Relaxed structures from a DFT study of one Ga atom on free-standing monolayer 1T-HfS2 with one S vacancy in the upper face

They can include metastable forms and reference structures, such as a clean host or a free molecule. Learned potentials proposed many of the starting structures, and made any amorphous part.

A slab (GaHf16S31, net moment 1 μB), relaxed in r2SCAN+rVV10:
48
Lattice="14.5334 0 0 -7.2667 12.5863 0 0 0 17" pbc="T T F"
S 5.389 11.505 6.469
S 0.036 2.088 6.607
S 10.769 2.146 6.588
S 7.241 8.258 6.587
S -5.442 11.577 6.607
S 3.745 2.164 6.652
S -1.84 5.232 6.702
S 1.848 5.228 6.717
S 3.629 8.34 6.673
S -3.657 8.381 6.702
S -0.011 8.387 6.674
S -1.817 11.577 6.717
S 1.768 11.563 6.673
S 7.257 2.123 6.77
S 5.465 5.227 6.77
S 9.055 5.23 6.761
Hf 12.615 1.09 7.762
Hf 7.249 10.384 7.762
Hf 1.981 1.146 7.9
Hf 3.62 10.483 7.995
Hf 0.002 4.205 8.108
Hf -1.819 7.343 8.115
Hf 1.803 7.345 8.132
Hf -3.627 10.489 8.108
Hf -0.006 10.479 8.132
Hf 5.507 1.046 8.223
Hf 9.064 1.043 8.166
Hf 3.657 4.25 8.223
Hf 10.885 4.209 8.171
Hf 5.433 7.332 8.166
Hf 9.085 7.326 8.171
Hf 7.258 4.193 8.262
S 12.746 2.988 9.449
S 8.958 9.548 9.449
S 3.525 0.018 9.524
S 1.777 3.047 9.524
S 1.86 9.467 9.525
S 5.511 9.573 9.471
S 3.777 12.576 9.471
S 9.116 3.122 9.628
S -3.628 6.298 9.611
S -0.012 6.266 9.56
S 3.607 6.332 9.64
S 7.259 6.337 9.628
S -1.848 9.446 9.56
S 0.019 12.548 9.64
S 5.44 3.143 9.668
Ga 6.172 11.956 10.531

A slab (GaHf16S31, net moment 1 μB), relaxed in r2SCAN+rVV10:
48
Lattice="14.5334 0 0 -7.2667 12.5863 0 0 0 17" pbc="T T F"
S 10.749 2.183 6.105
S 3.777 2.196 6.19
S 7.254 8.217 6.191
S 0.008 2.037 6.35
S 7.245 2.138 6.332
S 9.037 5.241 6.328
S -1.796 5.251 6.293
S -3.633 8.379 6.337
S 0.017 8.379 6.333
S -1.808 11.542 6.333
S 1.821 11.518 6.292
S 5.505 11.561 6.347
S 5.455 5.239 6.358
S 1.843 5.262 6.351
S 3.631 8.356 6.355
S -5.515 11.575 6.356
Hf 12.448 1.206 7.412
Hf 2.084 1.207 7.503
Hf 7.265 10.177 7.504
Hf 8.992 1.026 7.701
Hf 0.03 4.233 7.738
Hf 10.873 4.287 7.699
Hf 3.614 10.443 7.737
Hf 5.517 1.044 7.801
Hf 7.23 4.217 7.823
Hf 3.665 4.257 7.844
Hf 1.805 7.348 7.805
Hf 5.413 7.283 7.844
Hf 9.121 7.284 7.8
Hf -1.814 7.351 7.761
Hf -3.626 10.484 7.759
Hf -0.007 10.481 7.759
S 3.565 0.041 9.133
S 10.973 0.073 9.112
S 12.689 3.046 9.116
S 1.795 3.059 9.15
S 5.514 9.504 9.149
S 9.013 9.479 9.136
S 9.12 3.125 9.224
S -0.017 6.264 9.222
S -1.834 9.451 9.219
S 1.833 9.47 9.225
S 7.292 0.013 9.258
S 5.457 3.14 9.256
S 3.621 6.302 9.322
S 7.276 6.292 9.253
S 10.903 6.267 9.259
Ga 10.871 2.117 10.895

A slab (GaHf16S31, net moment 1 μB), relaxed in r2SCAN+rVV10:
48
Lattice="14.5334 0 0 -7.2667 12.5863 0 0 0 17" pbc="T T F"
S -0.002 2.139 6.469
S 3.737 2.159 6.585
S 10.792 2.159 6.587
S -5.479 11.482 6.602
S 5.476 11.484 6.603
S -1.863 5.244 6.673
S 1.859 5.244 6.672
S 7.265 8.234 6.651
S -3.667 8.343 6.715
S 3.662 8.343 6.714
S -0.003 8.374 6.671
S -1.819 11.536 6.699
S 1.815 11.536 6.699
S 7.265 2.102 6.76
S 5.473 5.212 6.769
S 9.056 5.212 6.77
Hf 1.899 1.087 7.757
Hf 12.631 1.088 7.758
Hf 7.265 10.272 7.897
Hf -0.003 4.183 7.996
Hf -1.812 7.325 8.13
Hf 1.807 7.326 8.129
Hf -3.63 10.456 8.104
Hf -0.002 10.463 8.113
Hf 3.626 10.456 8.104
Hf 5.465 1.028 8.169
Hf 9.064 1.028 8.169
Hf 3.635 4.188 8.164
Hf 10.894 4.187 8.165
Hf 5.415 7.268 8.22
Hf 9.114 7.267 8.222
Hf 7.264 4.176 8.262
S 3.477 0.026 9.447
S 11.052 0.025 9.447
S 1.732 2.998 9.468
S 12.797 2.998 9.47
S -0.002 6.216 9.524
S 5.515 9.498 9.519
S 9.014 9.498 9.52
S 5.408 3.103 9.627
S 9.12 3.103 9.628
S -3.591 6.27 9.639
S 3.587 6.269 9.637
S -1.838 9.437 9.557
S 1.834 9.436 9.556
S -0.002 12.55 9.61
S 7.264 6.277 9.666
Ga -0.001 1.236 10.531

A slab (GaHf16S31, net moment 1 μB), relaxed in r2SCAN+rVV10:
48
Lattice="14.5334 0 0 -7.2667 12.5863 0 0 0 17" pbc="T T F"
Ga 7.277 10.673 6.116
S 3.769 2.171 7.729
S 10.76 2.172 7.725
S -1.836 5.256 7.844
S 1.833 5.257 7.848
S -0.001 2.009 7.883
S 7.265 2.112 7.911
S 5.478 5.268 7.904
S 9.052 5.267 7.909
S -3.665 8.396 7.926
S -0.001 8.388 7.861
S 3.661 8.395 7.926
S 7.265 8.361 7.866
S -1.838 11.529 7.909
S 1.836 11.527 7.904
S -5.606 11.512 8.06
S 5.598 11.511 8.06
Hf 2.069 1.246 9.075
Hf 12.458 1.241 9.068
Hf 0 4.216 9.262
Hf 3.669 4.277 9.336
Hf 10.862 4.275 9.336
Hf -1.806 7.328 9.303
Hf 1.803 7.33 9.306
Hf 0 10.482 9.305
Hf 5.513 1.055 9.365
Hf 9.014 1.052 9.366
Hf 7.263 4.202 9.394
Hf 5.385 7.27 9.423
Hf 9.14 7.271 9.421
Hf -3.581 10.451 9.389
Hf 3.583 10.453 9.391
Hf 7.26 10.128 9.454
S 3.549 0.055 10.687
S 10.978 0.059 10.688
S 1.803 3.087 10.685
S 12.723 3.085 10.677
S -0.003 6.26 10.738
S 5.429 3.151 10.792
S 9.099 3.151 10.793
S 7.265 6.285 10.819
S -1.799 9.428 10.796
S 1.792 9.429 10.793
S -0.003 12.582 10.831
S -3.594 6.287 10.856
S 3.584 6.288 10.857
S -5.411 9.433 10.873
S 5.405 9.436 10.884

A slab (GaHf16S31, net moment 1 μB), relaxed in r2SCAN+rVV10:
48
Lattice="14.5334 0 0 -7.2667 12.5863 0 0 0 17" pbc="T T F"
Ga 3.533 10.437 6.16
S 3.786 2.188 7.729
S 10.75 2.166 7.72
S 7.25 8.229 7.722
S -0.017 2.008 7.908
S 7.281 2.111 7.895
S -1.822 5.25 7.852
S 9.062 5.234 7.884
S 1.829 5.268 7.889
S 5.469 5.253 7.892
S -3.634 8.386 7.855
S 0.022 8.406 7.875
S 3.634 8.437 7.925
S -1.792 11.54 7.891
S 1.855 11.517 7.925
S 5.451 11.54 7.932
S -5.538 11.57 7.91
Hf 2.089 1.21 9.044
Hf 12.436 1.214 9.063
Hf 7.266 10.166 9.066
Hf -0.009 4.207 9.29
Hf 10.869 4.265 9.332
Hf -1.818 7.343 9.292
Hf 1.784 7.331 9.344
Hf 9.125 7.282 9.332
Hf -3.628 10.478 9.291
Hf -0.028 10.468 9.346
Hf 5.538 1.04 9.353
Hf 9.018 1.076 9.386
Hf 7.268 4.199 9.379
Hf 3.67 4.28 9.351
Hf 5.438 7.274 9.386
Hf 3.625 10.485 9.53
S 3.557 0.043 10.672
S 1.814 3.064 10.675
S 12.705 3.087 10.672
S 9.024 9.462 10.673
S 10.986 0.083 10.757
S 5.441 3.145 10.772
S 9.092 3.163 10.802
S -3.632 6.297 10.812
S -0.021 6.263 10.766
S 3.62 6.302 10.839
S 7.283 6.297 10.8
S -1.856 9.441 10.771
S 1.79 9.426 10.826
S 5.561 9.478 10.762
S -0.002 12.578 10.84

A slab (GaHf16S31, net moment 1 μB), relaxed in r2SCAN+rVV10:
48
Lattice="14.5334 0 0 -7.2667 12.5863 0 0 0 17" pbc="T T F"
Ga -7.246 12.581 6.134
S 3.762 2.171 7.786
S 10.77 2.174 7.775
S 7.269 8.243 7.784
S 7.265 2.121 7.937
S -1.822 5.236 7.894
S 1.826 5.239 7.908
S 5.469 5.233 7.925
S 9.063 5.234 7.94
S -3.647 8.389 7.909
S 0.004 8.39 7.874
S 3.643 8.387 7.902
S 1.82 11.547 7.892
S -1.821 11.551 7.913
S -0.001 1.991 7.96
S -5.552 11.597 7.965
S 5.54 11.591 7.959
Hf 2.105 1.23 9.171
Hf 12.42 1.216 9.152
Hf 7.252 10.149 9.166
Hf -1.816 7.338 9.307
Hf 1.817 7.344 9.313
Hf 0.006 10.491 9.308
Hf 9 1.045 9.393
Hf 5.529 1.053 9.398
Hf 7.266 4.197 9.432
Hf 0.001 4.26 9.358
Hf 3.673 4.273 9.393
Hf 10.861 4.267 9.395
Hf 5.402 7.27 9.391
Hf 9.118 7.273 9.398
Hf -3.569 10.451 9.361
Hf 3.58 10.457 9.357
S 3.57 0.015 10.734
S 10.955 0.022 10.735
S 12.724 3.087 10.73
S 9.036 9.484 10.73
S 1.793 3.091 10.751
S 5.437 3.145 10.831
S 9.088 3.143 10.839
S -0.006 6.296 10.783
S 7.261 6.305 10.833
S -1.821 9.441 10.794
S 1.811 9.442 10.779
S 5.487 9.487 10.751
S -3.618 6.307 10.864
S 3.601 6.311 10.866
S -0.006 12.563 10.865
